Crystal record: Ti2IrGa3 (R-3m)

This crystal was modelled from Hf2IrAl3 (R-3m; itself a constructed crystal) by replacing Al by Ga, then replacing Hf by Ti.

Structure relaxed by r2SCAN in our DFT code. Also run on that structure: the hybrid HSE06 (our DFT code). Relaxed separately: PBEsol (our DFT code) and the machine-learned potential PET-OMat-S.

Computing times, on virtual CPUs of a shared Intel Xeon server
Method | k-points | One run
r2SCAN (our DFT code) | 10×10×10 | 2.5 min on 1 CPU
r2SCAN (GPAW) | 10×10×10 | not given
PBEsol (our DFT code) | 10×10×10 | 83 s on 2 CPUs
HSE06 (our DFT code) | 8×8×8 | 64 s on 12 CPUs
HSEsol (our DFT code) | 8×8×8 | 59 s on 12 CPUs
PET-OMat-S | n/a | under 1 s on 1 CPU
PBEsol+DMFT (w2dynamics) | 10×10×10 | not given
One run is the wall time to compute the 6-atom cell from scratch, at fixed geometry with those k-points, plus any analysis of its bands, orbitals and charges, which differs between methods. DMFT's k-points and times are for primitive cells, which can have fewer atoms, and one run covers its bands and all the iterations of its loop.

HSE06 tends to make a metal's bands too wide and its moments too large, so a GGA is often nearer to measurement. The density of states is a broadened average over interpolated bands, and can be 20% or more from the value at the Fermi level itself.

data_Ti2IrGa3
_symmetry_space_group_name_H-M 'R-3m'
_symmetry_Int_Tables_number 166
_cell_length_a 5.063
_cell_length_b 5.063
_cell_length_c 12.322
_cell_angle_alpha 90
_cell_angle_beta 90
_cell_angle_gamma 120
loop_
_atom_site_label
_atom_site_fract_x
_atom_site_fract_y
_atom_site_fract_z
Ga1 0 0.5 0.5
Ti1 0 0 0.3698
Ir1 0 0 0

At 0 K, PET-OMat-S finds no imaginary vibration in a supercell of 48 atoms.

Property | r2SCAN | HSE06 | PBEsol | PET-OMat-S
Formation energy (eV/atom) | −0.548 | n/a | −0.516 | −0.474
Volume per atom (Å³) | 15.20 | n/a | 15.00 | 15.56
Bulk modulus (GPa) | n/a | n/a | n/a | 148
Density of states at E_F (states/eV per atom) | 0.60 | 0.41 | 0.70 | n/a

It has no band gap in r2SCAN, and the states at the Fermi level are mainly Ti d. It has none in HSE06 or HSEsol either. Dynamical mean-field theory (PBEsol+DMFT in w2dynamics; U = 3.7 eV and J = 0.57 eV on Ti d) describes the paramagnet at 600 K. Such results depend on U and J. The paramagnet is a Fermi liquid. It has a mass enhancement of 1.2 and no large unscreened d moment.